Relaxed structures from a DFT study of Mo(HN(CH3)2)N adsorbed on Mo/N-terminated β-Mo2N(001)

They can include metastable forms and reference structures, such as a clean host or a free molecule. Learned potentials proposed many of the starting structures, and made any amorphous part.

A slab (C2H7Mo73N38), relaxed in rev-vdW-DF2 with the first 72 atoms held:
120
Lattice="12.0037 0 0 -3.0009 9.0027 0 0 0 27.5" pbc="T T F"
Mo 1.511 1.5 6
Mo 7.512 1.5 6
Mo -1.49 4.501 6
Mo 4.511 4.501 6
Mo 1.51 7.502 6
Mo 7.512 7.502 6
N 0.01 0 6.094
N 6.012 0 6.094
N 3.011 3.001 6.094
N 9.013 3.001 6.094
N 0.01 6.002 6.094
N 6.012 6.002 6.094
Mo 4.511 1.5 6.189
Mo 10.513 1.5 6.189
Mo 1.511 4.501 6.189
Mo 7.512 4.501 6.189
Mo -1.49 7.502 6.189
Mo 4.511 7.502 6.189
Mo 3.011 0 7.997
Mo 9.013 0 7.997
Mo 0.01 3.001 7.997
Mo 6.012 3.001 7.997
Mo 3.011 6.002 7.997
Mo 9.013 6.002 7.997
N 1.511 1.5 8.091
N 7.512 1.5 8.091
N -1.49 4.501 8.091
N 4.511 4.501 8.091
N 1.51 7.502 8.091
N 7.512 7.502 8.091
Mo 0.01 0 8.185
Mo 6.012 0 8.185
Mo 3.011 3.001 8.185
Mo 9.013 3.001 8.185
Mo 0.01 6.002 8.185
Mo 6.012 6.002 8.185
Mo 4.511 1.5 9.993
Mo 10.513 1.5 9.993
Mo 1.511 4.501 9.993
Mo 7.512 4.501 9.993
Mo -1.49 7.502 9.993
Mo 4.511 7.502 9.993
N 3.011 0 10.088
N 9.013 0 10.088
N 0.01 3.001 10.088
N 6.012 3.001 10.088
N 3.011 6.002 10.088
N 9.013 6.002 10.088
Mo 1.511 1.5 10.182
Mo 7.512 1.5 10.182
Mo -1.49 4.501 10.182
Mo 4.511 4.501 10.182
Mo 1.51 7.502 10.182
Mo 7.512 7.502 10.182
Mo 0.01 0 11.99
Mo 6.012 0 11.99
Mo 3.011 3.001 11.99
Mo 9.013 3.001 11.99
Mo 0.01 6.002 11.99
Mo 6.012 6.002 11.99
N 4.511 1.5 12.084
N 10.513 1.5 12.084
N 1.511 4.501 12.084
N 7.512 4.501 12.084
N -1.49 7.502 12.084
N 4.511 7.502 12.084
Mo 3.011 0 12.178
Mo 9.013 0 12.178
Mo 0.01 3.001 12.178
Mo 6.012 3.001 12.178
Mo 3.011 6.002 12.178
Mo 9.013 6.002 12.178
N 9.02 3.016 14.04
N 6.013 0.009 14.052
Mo 1.5 1.497 14.117
Mo 7.534 1.504 14.143
N 2.999 3 14.051
N 0.017 5.997 14.065
N 5.988 6.014 14.053
Mo 7.563 7.501 14.133
N -2.99 8.998 14.065
Mo 10.519 1.54 14.232
Mo -1.442 4.45 14.175
Mo 4.505 4.489 14.161
Mo 7.472 4.526 14.221
Mo 4.426 7.438 14.222
Mo 1.536 7.488 14.16
Mo 4.5 1.498 14.258
Mo 1.541 4.535 14.257
Mo -1.495 7.51 14.256
Mo 3.054 3.048 16.05
Mo 6.025 2.994 15.992
Mo 3.009 5.994 15.992
Mo 5.997 5.999 16.043
Mo 9.008 6.029 15.998
Mo 5.973 8.919 16.004
Mo 0.036 8.974 15.977
Mo 5.965 0.014 16.051
Mo 11.9 0.11 16.142
Mo -0.043 2.869 16.133
Mo 8.999 3.212 16.091
Mo -0.014 6.034 16.057
N 1.644 1.476 16.188
N 7.486 1.515 16.262
N 4.531 4.522 16.344
N 7.527 7.436 16.307
N 1.533 7.477 16.347
N -1.442 4.579 16.365
N -0.462 1.489 17.674
Mo 9.705 1.462 17.718
H 7.435 1.268 19.019
N 8.352 1.283 19.49
H 5.37 8.177 19.538
H 8.192 3.366 19.8
C 8.512 0.012 20.233
C 8.396 2.461 20.387
H 6.526 8.967 20.648
H 9.4 2.541 20.825
H 4.781 8.946 21.057
H 7.655 2.365 21.199

A slab (C2H7Mo73N38), relaxed in rev-vdW-DF2 with the first 72 atoms held:
120
Lattice="12.0037 0 0 -3.0009 9.0027 0 0 0 27.5" pbc="T T F"
Mo 1.511 1.5 6
Mo 7.512 1.5 6
Mo -1.49 4.501 6
Mo 4.511 4.501 6
Mo 1.51 7.502 6
Mo 7.512 7.502 6
N 0.01 0 6.094
N 6.012 0 6.094
N 3.011 3.001 6.094
N 9.013 3.001 6.094
N 0.01 6.002 6.094
N 6.012 6.002 6.094
Mo 4.511 1.5 6.189
Mo 10.513 1.5 6.189
Mo 1.511 4.501 6.189
Mo 7.512 4.501 6.189
Mo -1.49 7.502 6.189
Mo 4.511 7.502 6.189
Mo 3.011 0 7.997
Mo 9.013 0 7.997
Mo 0.01 3.001 7.997
Mo 6.012 3.001 7.997
Mo 3.011 6.002 7.997
Mo 9.013 6.002 7.997
N 1.511 1.5 8.091
N 7.512 1.5 8.091
N -1.49 4.501 8.091
N 4.511 4.501 8.091
N 1.51 7.502 8.091
N 7.512 7.502 8.091
Mo 0.01 0 8.185
Mo 6.012 0 8.185
Mo 3.011 3.001 8.185
Mo 9.013 3.001 8.185
Mo 0.01 6.002 8.185
Mo 6.012 6.002 8.185
Mo 4.511 1.5 9.993
Mo 10.513 1.5 9.993
Mo 1.511 4.501 9.993
Mo 7.512 4.501 9.993
Mo -1.49 7.502 9.993
Mo 4.511 7.502 9.993
N 3.011 0 10.088
N 9.013 0 10.088
N 0.01 3.001 10.088
N 6.012 3.001 10.088
N 3.011 6.002 10.088
N 9.013 6.002 10.088
Mo 1.511 1.5 10.182
Mo 7.512 1.5 10.182
Mo -1.49 4.501 10.182
Mo 4.511 4.501 10.182
Mo 1.51 7.502 10.182
Mo 7.512 7.502 10.182
Mo 0.01 0 11.99
Mo 6.012 0 11.99
Mo 3.011 3.001 11.99
Mo 9.013 3.001 11.99
Mo 0.01 6.002 11.99
Mo 6.012 6.002 11.99
N 4.511 1.5 12.084
N 10.513 1.5 12.084
N 1.511 4.501 12.084
N 7.512 4.501 12.084
N -1.49 7.502 12.084
N 4.511 7.502 12.084
Mo 3.011 0 12.178
Mo 9.013 0 12.178
Mo 0.01 3.001 12.178
Mo 6.012 3.001 12.178
Mo 3.011 6.002 12.178
Mo 9.013 6.002 12.178
N 0.017 6.017 14.04
N 11.99 0.013 14.053
Mo 1.562 1.5 14.133
N 3.012 2.996 14.065
N 9.014 3.01 14.052
Mo -1.468 4.505 14.143
Mo 4.501 4.498 14.116
N 6.001 6.001 14.05
N 3.018 8.997 14.065
Mo 10.429 1.437 14.222
Mo 7.538 1.486 14.16
Mo 1.516 4.541 14.232
Mo -1.531 7.527 14.221
Mo 1.559 7.451 14.175
Mo 7.506 7.489 14.161
Mo 4.507 1.508 14.256
Mo 7.502 4.499 14.258
Mo 4.543 7.536 14.257
Mo 3.006 0.027 15.998
Mo -0.029 2.917 16.005
Mo 6.038 2.972 15.977
Mo 6.056 6.05 16.05
Mo 9.027 5.995 15.992
Mo 6.011 8.995 15.992
Mo 8.999 9 16.044
Mo 5.989 0.032 16.057
Mo 8.967 3.015 16.051
Mo 2.899 3.111 16.141
Mo 2.96 5.871 16.132
Mo -0.003 6.213 16.091
N 4.646 4.477 16.188
N 1.526 1.435 16.307
N 7.536 1.475 16.347
N 10.488 4.516 16.262
N 7.532 7.523 16.344
N 1.56 7.58 16.364
Mo 0.708 4.464 17.718
N 2.543 4.491 17.673
H 10.456 4.231 19.048
N -0.623 4.283 19.503
H -0.531 2.177 19.581
H -0.844 6.365 19.785
C -0.41 3.029 20.262
C -0.602 5.476 20.381
H 0.612 3.024 20.663
H 0.407 5.594 20.801
H 10.878 2.947 21.098
H -1.325 5.369 21.209

A slab (C2H7Mo73N38), relaxed in rev-vdW-DF2 with the first 72 atoms held:
120
Lattice="12.0037 0 0 -3.0009 9.0027 0 0 0 27.5" pbc="T T F"
Mo 1.511 1.5 6
Mo 7.512 1.5 6
Mo -1.49 4.501 6
Mo 4.511 4.501 6
Mo 1.51 7.502 6
Mo 7.512 7.502 6
N 0.01 0 6.094
N 6.012 0 6.094
N 3.011 3.001 6.094
N 9.013 3.001 6.094
N 0.01 6.002 6.094
N 6.012 6.002 6.094
Mo 4.511 1.5 6.189
Mo 10.513 1.5 6.189
Mo 1.511 4.501 6.189
Mo 7.512 4.501 6.189
Mo -1.49 7.502 6.189
Mo 4.511 7.502 6.189
Mo 3.011 0 7.997
Mo 9.013 0 7.997
Mo 0.01 3.001 7.997
Mo 6.012 3.001 7.997
Mo 3.011 6.002 7.997
Mo 9.013 6.002 7.997
N 1.511 1.5 8.091
N 7.512 1.5 8.091
N -1.49 4.501 8.091
N 4.511 4.501 8.091
N 1.51 7.502 8.091
N 7.512 7.502 8.091
Mo 0.01 0 8.185
Mo 6.012 0 8.185
Mo 3.011 3.001 8.185
Mo 9.013 3.001 8.185
Mo 0.01 6.002 8.185
Mo 6.012 6.002 8.185
Mo 4.511 1.5 9.993
Mo 10.513 1.5 9.993
Mo 1.511 4.501 9.993
Mo 7.512 4.501 9.993
Mo -1.49 7.502 9.993
Mo 4.511 7.502 9.993
N 3.011 0 10.088
N 9.013 0 10.088
N 0.01 3.001 10.088
N 6.012 3.001 10.088
N 3.011 6.002 10.088
N 9.013 6.002 10.088
Mo 1.511 1.5 10.182
Mo 7.512 1.5 10.182
Mo -1.49 4.501 10.182
Mo 4.511 4.501 10.182
Mo 1.51 7.502 10.182
Mo 7.512 7.502 10.182
Mo 0.01 0 11.99
Mo 6.012 0 11.99
Mo 3.011 3.001 11.99
Mo 9.013 3.001 11.99
Mo 0.01 6.002 11.99
Mo 6.012 6.002 11.99
N 4.511 1.5 12.084
N 10.513 1.5 12.084
N 1.511 4.501 12.084
N 7.512 4.501 12.084
N -1.49 7.502 12.084
N 4.511 7.502 12.084
Mo 3.011 0 12.178
Mo 9.013 0 12.178
Mo 0.01 3.001 12.178
Mo 6.012 3.001 12.178
Mo 3.011 6.002 12.178
Mo 9.013 6.002 12.178
N 9.02 3.016 14.04
N 6.013 0.009 14.052
Mo 1.5 1.497 14.116
Mo 7.535 1.504 14.143
N 3 3 14.05
N 0.017 5.997 14.065
N 5.988 6.014 14.053
Mo 7.563 7.501 14.133
N -2.99 8.998 14.065
Mo 10.519 1.54 14.232
Mo -1.442 4.45 14.175
Mo 4.505 4.489 14.161
Mo 7.472 4.527 14.221
Mo 4.427 7.438 14.222
Mo 1.536 7.488 14.16
Mo 4.5 1.498 14.258
Mo 1.542 4.535 14.257
Mo -1.495 7.51 14.256
Mo 3.054 3.049 16.05
Mo 6.026 2.994 15.992
Mo 3.01 5.994 15.992
Mo 5.998 5.999 16.044
Mo 9.008 6.029 15.998
Mo 5.973 8.919 16.005
Mo 0.036 8.974 15.977
Mo 5.966 0.014 16.051
Mo 11.901 0.11 16.141
Mo -0.042 2.869 16.132
Mo 8.999 3.213 16.091
Mo -0.013 6.034 16.057
N 1.645 1.476 16.188
N 7.487 1.515 16.263
N 4.531 4.522 16.344
N 7.527 7.436 16.307
N 1.534 7.477 16.347
N -1.441 4.579 16.365
N -0.46 1.49 17.673
Mo 9.708 1.462 17.718
H 7.452 1.251 19.047
N 8.377 1.283 19.503
H 5.428 8.178 19.565
H 8.195 3.366 19.801
C 8.567 0.019 20.253
C 8.419 2.468 20.391
H 6.588 8.994 20.652
H 9.429 2.563 20.813
H 4.849 8.948 21.089
H 7.693 2.369 21.216

A slab (C2H7Mo73N38), relaxed in rev-vdW-DF2 with the first 72 atoms held:
120
Lattice="12.0037 0 0 -3.0009 9.0027 0 0 0 27.5" pbc="T T F"
Mo 1.511 1.5 6
Mo 7.512 1.5 6
Mo -1.49 4.501 6
Mo 4.511 4.501 6
Mo 1.51 7.502 6
Mo 7.512 7.502 6
N 0.01 0 6.094
N 6.012 0 6.094
N 3.011 3.001 6.094
N 9.013 3.001 6.094
N 0.01 6.002 6.094
N 6.012 6.002 6.094
Mo 4.511 1.5 6.189
Mo 10.513 1.5 6.189
Mo 1.511 4.501 6.189
Mo 7.512 4.501 6.189
Mo -1.49 7.502 6.189
Mo 4.511 7.502 6.189
Mo 3.011 0 7.997
Mo 9.013 0 7.997
Mo 0.01 3.001 7.997
Mo 6.012 3.001 7.997
Mo 3.011 6.002 7.997
Mo 9.013 6.002 7.997
N 1.511 1.5 8.091
N 7.512 1.5 8.091
N -1.49 4.501 8.091
N 4.511 4.501 8.091
N 1.51 7.502 8.091
N 7.512 7.502 8.091
Mo 0.01 0 8.185
Mo 6.012 0 8.185
Mo 3.011 3.001 8.185
Mo 9.013 3.001 8.185
Mo 0.01 6.002 8.185
Mo 6.012 6.002 8.185
Mo 4.511 1.5 9.993
Mo 10.513 1.5 9.993
Mo 1.511 4.501 9.993
Mo 7.512 4.501 9.993
Mo -1.49 7.502 9.993
Mo 4.511 7.502 9.993
N 3.011 0 10.088
N 9.013 0 10.088
N 0.01 3.001 10.088
N 6.012 3.001 10.088
N 3.011 6.002 10.088
N 9.013 6.002 10.088
Mo 1.511 1.5 10.182
Mo 7.512 1.5 10.182
Mo -1.49 4.501 10.182
Mo 4.511 4.501 10.182
Mo 1.51 7.502 10.182
Mo 7.512 7.502 10.182
Mo 0.01 0 11.99
Mo 6.012 0 11.99
Mo 3.011 3.001 11.99
Mo 9.013 3.001 11.99
Mo 0.01 6.002 11.99
Mo 6.012 6.002 11.99
N 4.511 1.5 12.084
N 10.513 1.5 12.084
N 1.511 4.501 12.084
N 7.512 4.501 12.084
N -1.49 7.502 12.084
N 4.511 7.502 12.084
Mo 3.011 0 12.178
Mo 9.013 0 12.178
Mo 0.01 3.001 12.178
Mo 6.012 3.001 12.178
Mo 3.011 6.002 12.178
Mo 9.013 6.002 12.178
N 0.017 0.015 14.04
N 6.001 -0.001 14.051
N 3.018 2.996 14.065
N 8.989 3.014 14.053
Mo -1.44 4.5 14.133
N 0.011 5.997 14.065
N 6.013 6.011 14.052
Mo 1.5 7.499 14.116
Mo 7.535 7.506 14.144
Mo 1.559 1.449 14.175
Mo 7.506 1.488 14.161
Mo 10.473 1.526 14.221
Mo 7.428 4.438 14.222
Mo 4.537 4.487 14.16
Mo -1.485 7.542 14.232
Mo 4.543 1.534 14.257
Mo 1.506 4.509 14.256
Mo 4.501 7.5 14.258
Mo 6.055 0.048 16.05
Mo 0.006 3.028 15.998
Mo 6.011 2.993 15.992
Mo 8.999 2.998 16.044
Mo 8.974 5.917 16.005
Mo 3.037 5.973 15.977
Mo 6.026 8.995 15.992
Mo -0.004 0.213 16.091
Mo 2.988 3.034 16.057
Mo 5.967 6.016 16.051
Mo -0.102 6.113 16.141
Mo -0.041 8.872 16.132
N 1.645 7.478 16.188
N 7.532 1.52 16.344
N -1.475 4.436 16.307
N 4.535 4.476 16.347
N 7.488 7.518 16.263
N 1.56 1.578 16.365
Mo -2.294 7.465 17.717
N -0.46 7.493 17.673
H 7.466 7.202 19.063
N 8.391 7.28 19.511
H 8.531 5.177 19.614
H 11.13 0.357 19.768
C 8.637 6.04 20.283
C 8.394 8.484 20.374
H 9.662 6.063 20.678
H -2.601 8.628 20.785
H 7.929 5.952 21.125
H 7.679 8.373 21.207

A slab (C2H7Mo73N38), relaxed in rev-vdW-DF2 with the first 72 atoms held:
120
Lattice="12.0037 0 0 -3.0009 9.0027 0 0 0 27.5" pbc="T T F"
Mo 1.511 1.5 6
Mo 7.512 1.5 6
Mo -1.49 4.501 6
Mo 4.511 4.501 6
Mo 1.51 7.502 6
Mo 7.512 7.502 6
N 0.01 0 6.094
N 6.012 0 6.094
N 3.011 3.001 6.094
N 9.013 3.001 6.094
N 0.01 6.002 6.094
N 6.012 6.002 6.094
Mo 4.511 1.5 6.189
Mo 10.513 1.5 6.189
Mo 1.511 4.501 6.189
Mo 7.512 4.501 6.189
Mo -1.49 7.502 6.189
Mo 4.511 7.502 6.189
Mo 3.011 0 7.997
Mo 9.013 0 7.997
Mo 0.01 3.001 7.997
Mo 6.012 3.001 7.997
Mo 3.011 6.002 7.997
Mo 9.013 6.002 7.997
N 1.511 1.5 8.091
N 7.512 1.5 8.091
N -1.49 4.501 8.091
N 4.511 4.501 8.091
N 1.51 7.502 8.091
N 7.512 7.502 8.091
Mo 0.01 0 8.185
Mo 6.012 0 8.185
Mo 3.011 3.001 8.185
Mo 9.013 3.001 8.185
Mo 0.01 6.002 8.185
Mo 6.012 6.002 8.185
Mo 4.511 1.5 9.993
Mo 10.513 1.5 9.993
Mo 1.511 4.501 9.993
Mo 7.512 4.501 9.993
Mo -1.49 7.502 9.993
Mo 4.511 7.502 9.993
N 3.011 0 10.088
N 9.013 0 10.088
N 0.01 3.001 10.088
N 6.012 3.001 10.088
N 3.011 6.002 10.088
N 9.013 6.002 10.088
Mo 1.511 1.5 10.182
Mo 7.512 1.5 10.182
Mo -1.49 4.501 10.182
Mo 4.511 4.501 10.182
Mo 1.51 7.502 10.182
Mo 7.512 7.502 10.182
Mo 0.01 0 11.99
Mo 6.012 0 11.99
Mo 3.011 3.001 11.99
Mo 9.013 3.001 11.99
Mo 0.01 6.002 11.99
Mo 6.012 6.002 11.99
N 4.511 1.5 12.084
N 10.513 1.5 12.084
N 1.511 4.501 12.084
N 7.512 4.501 12.084
N -1.49 7.502 12.084
N 4.511 7.502 12.084
Mo 3.011 0 12.178
Mo 9.013 0 12.178
Mo 0.01 3.001 12.178
Mo 6.012 3.001 12.178
Mo 3.011 6.002 12.178
Mo 9.013 6.002 12.178
N 3.033 2.969 14.045
N 9.008 3.017 14.049
N 0.025 6.009 14.046
N 0.002 0.003 14.063
Mo 1.514 1.477 14.106
Mo -1.5 4.545 14.142
N 6.003 6 14.056
Mo 7.489 7.577 14.14
N 3.02 8.997 14.066
Mo 7.502 1.523 14.161
Mo 1.526 4.45 14.223
Mo 7.438 4.423 14.218
Mo 4.509 4.492 14.161
Mo -1.451 7.508 14.236
Mo 1.472 7.533 14.178
Mo 4.558 1.525 14.256
Mo 10.511 1.494 14.253
Mo 4.541 7.519 14.26
Mo 8.997 0.004 16.002
Mo 0.001 3.047 15.967
Mo 3.052 3.047 16.041
Mo 5.998 2.992 15.997
Mo 9.031 2.968 16.04
Mo 3.032 5.999 15.986
Mo 6.032 5.988 16.049
Mo 8.905 5.973 15.997
Mo 0.233 5.96 16.102
Mo -2.884 8.892 16.134
Mo -0.11 8.949 16.124
Mo 3.035 9 16.061
N 1.496 1.625 16.176
N 7.501 1.527 16.345
N -1.504 4.512 16.266
N 4.539 4.518 16.347
N 7.433 7.55 16.313
N 1.603 7.538 16.354
Mo -1.533 6.705 17.71
N -1.485 8.531 17.666
H -1.078 3.777 19.142
H 9.15 3.961 19.112
C 10.066 4.217 19.663
N -1.8 5.694 19.683
H 8.15 6.13 19.864
H -0.927 5.915 20.179
C 9.079 6.332 20.413
H 9.237 7.417 20.452
H 10.002 3.815 20.689
H 8.995 5.93 21.437
